Relaxed crystal structures

PF5 (P63/mmc), relaxed in r2SCAN+D4:
{"group": "P6_3/mmc", "cell": {"a": 5.454, "c": 6.009}, "sites": [["P", "2c", "1/3", "2/3", 0.25], ["F", "4f", "1/3", "2/3", 0.5151], ["F", "6h", 0.1707, 0.3414, 0.25]]}

PF3 (Pnma), relaxed in r2SCAN+D4:
{"group": "Pnma", "cell": {"a": 7.306, "b": 8.073, "c": 4.653}, "sites": [["P", "4c", 0.029, 0.25, -0.011], ["F", "4c", 0.0522, 0.25, 0.6508], ["F", "8d", 0.1667, 0.1035, 0.0516]]}

PHF2 (Pnma), relaxed in r2SCAN+D4:
{"group": "Pnma", "cell": {"a": 6.974, "b": 8.317, "c": 4.328}, "sites": [["P", "4c", 0.0248, 0.25, -0.0829], ["H", "4c", 0.045, 0.25, 0.5877], ["F", "8d", 0.1708, 0.1052, -0.0251]]}

PHF2 (Cm), relaxed in r2SCAN+D4:
{"group": "Cm", "cell": {"a": 7.055, "b": 5.697, "c": 4.759, "beta": 141.13}, "sites": [["P", "2a", 0, 0, 0], ["H", "2a", 0.1493, 0, 0.4387], ["F", "4b", 0.1928, 0.2118, 0.0938]]}

BPH3F5 (R3), relaxed in r2SCAN+D4:
{"group": "R3", "cell": {"a": 6.62, "c": 8.42}, "sites": [["P", "3a", 0, 0, 0], ["F", "3a", 0, 0, -0.184], ["F", "3a", 0, 0, 0.2734], ["B", "3a", 0, 0, 0.4441], ["F", "9b", -0.0014, 0.1988, 0.4956], ["H", "9b", 0.2237, 0.1714, 0.0402]]}

BPH2F6 (P1), relaxed in r2SCAN+D4:
{"group": "P1", "cell": {"a": 4.951, "b": 5.864, "c": 5.273, "alpha": 73.22, "beta": 61.97, "gamma": 58.78}, "sites": [["B", "1a", 0, 0, 0], ["P", "1a", 0.6452, 0.55, 0.4782], ["H", "1a", 0.505, 0.7112, 0.2782], ["H", "1a", 0.6282, 0.6591, 0.6872], ["F", "1a", 1.0232, 0.364, 0.3204], ["F", "1a", 0.3212, -0.0567, 0.9762], ["F", "1a", 0.4781, 0.3636, 0.6225], ["F", "1a", 0.7963, 0.2749, 0.9832], ["F", "1a", 0.8396, 0.8913, 0.2695], ["F", "1a", 1.0428, 0.8807, 0.7782]]}

PH2F3 (P1), relaxed in r2SCAN+D4:
{"group": "P1", "cell": {"a": 5.382, "b": 5.148, "c": 5.175, "alpha": 107.25, "beta": 82.68, "gamma": 101.87}, "sites": [["P", "1a", 0, 0, 0], ["F", "1a", 0.1624, 0.312, -0.0046], ["F", "1a", 0.2375, -0.0351, 0.148], ["F", "1a", -0.132, 0.144, 0.2942], ["H", "1a", -0.13, -0.2627, 0.0033], ["F", "1a", -0.2227, 0.0575, -0.15], ["F", "1a", 0.145, -0.1231, -0.2984], ["P", "1a", 0.4088, 0.4419, 0.6192], ["F", "1a", 0.5566, 0.5605, 0.3909], ["H", "1a", 0.4498, 0.6559, 0.8547], ["H", "1a", 0.5191, 0.2194, 0.6154], ["H", "1a", 0.1581, 0.3638, 0.5524]]}

P3H5F10 (P1), relaxed in r2SCAN+D4:
{"group": "P1", "cell": {"a": 6.974, "b": 6.314, "c": 7.615, "alpha": 60.94, "beta": 51.06, "gamma": 64.85}, "sites": [["P", "1a", 0.5, 0.5, 0.5], ["F", "1a", 0.4761, 0.7991, 0.3958], ["F", "1a", 0.4197, 0.5097, 0.7489], ["F", "1a", 0.7895, 0.4729, 0.4028], ["F", "1a", 0.5241, 0.2047, 0.6053], ["F", "1a", 0.5795, 0.498, 0.2521], ["F", "1a", 0.2082, 0.5294, 0.6027], ["P", "1a", 0.2104, 0.1177, 0.1715], ["F", "1a", 0.2691, 0.268, 0.2371], ["H", "1a", 0.4406, 0.0135, 0.011], ["H", "1a", 0.0694, 0.2831, 0.0727], ["H", "1a", 0.0741, -0.0552, 0.3811], ["F", "1a", 0.1369, -0.1166, 0.0517], ["P", "1a", 0.0142, -0.0469, -0.1078], ["F", "1a", -0.1061, 0.0108, -0.2558], ["F", "1a", -0.1802, 0.1611, 0.0033], ["H", "1a", -0.0459, -0.2797, 0.0177], ["H", "1a", 0.2383, 0.0191, -0.3131]]}

PH2F3 (R3), relaxed in r2SCAN+D4:
{"group": "R3", "cell": {"a": 6.709, "c": 18.467}, "sites": [["P", "3a", 0, 0, 0.5003], ["F", "9b", -0.0783, 0.1449, 0.5526], ["F", "9b", 0.079, -0.1452, 0.4511], ["P", "3a", 0, 0, 0.1717], ["F", "3a", 0, 0, 0.2557], ["H", "9b", 0.2298, 0.1248, 0.1522], ["F", "3a", 0, 0, 0.0471], ["P", "3a", 0, 0, -0.0472], ["F", "3a", 0, 0, -0.1354], ["H", "9b", -0.2139, -0.015, -0.0433]]}

PH2F3 (P1), relaxed in r2SCAN+D4:
{"group": "P1", "cell": {"a": 5.375, "b": 5.941, "c": 7.326, "alpha": 99.64, "beta": 67.29, "gamma": 88.67}, "sites": [["P", "1a", 0.5, 0.5, 0], ["F", "1a", 0.4843, 0.7783, 0.0297], ["F", "1a", 0.2152, 0.519, 0.1912], ["F", "1a", 0.6612, 0.5082, 0.1457], ["F", "1a", 0.518, 0.2246, -0.0322], ["F", "1a", 0.7853, 0.4837, -0.194], ["F", "1a", 0.3393, 0.4958, -0.1483], ["F", "1a", -0.0252, 0.0809, 0.0489], ["P", "1a", -0.1069, 0.0432, 0.2985], ["F", "1a", -0.1912, 0.0138, 0.5339], ["H", "1a", -0.3123, 0.2177, 0.3505], ["H", "1a", 0.1495, 0.103, 0.2755], ["H", "1a", -0.146, -0.1818, 0.2366], ["P", "1a", 0.1752, -0.0499, -0.2648], ["F", "1a", 0.3241, -0.137, -0.4989], ["H", "1a", -0.032, -0.1923, -0.2138], ["H", "1a", 0.3797, -0.0879, -0.2001], ["H", "1a", 0.0966, 0.1781, -0.2524]]}

BPH3F5 (R3), relaxed in HSE06+D3:
{"group": "R3", "cell": {"a": 6.784, "c": 8.505}, "sites": [["P", "3a", 0, 0, 0], ["F", "3a", 0, 0, -0.1826], ["F", "3a", 0, 0, 0.2602], ["B", "3a", 0, 0, 0.43], ["F", "9b", -0.0188, 0.1839, 0.4799], ["H", "9b", 0.2263, 0.1469, 0.036]]}
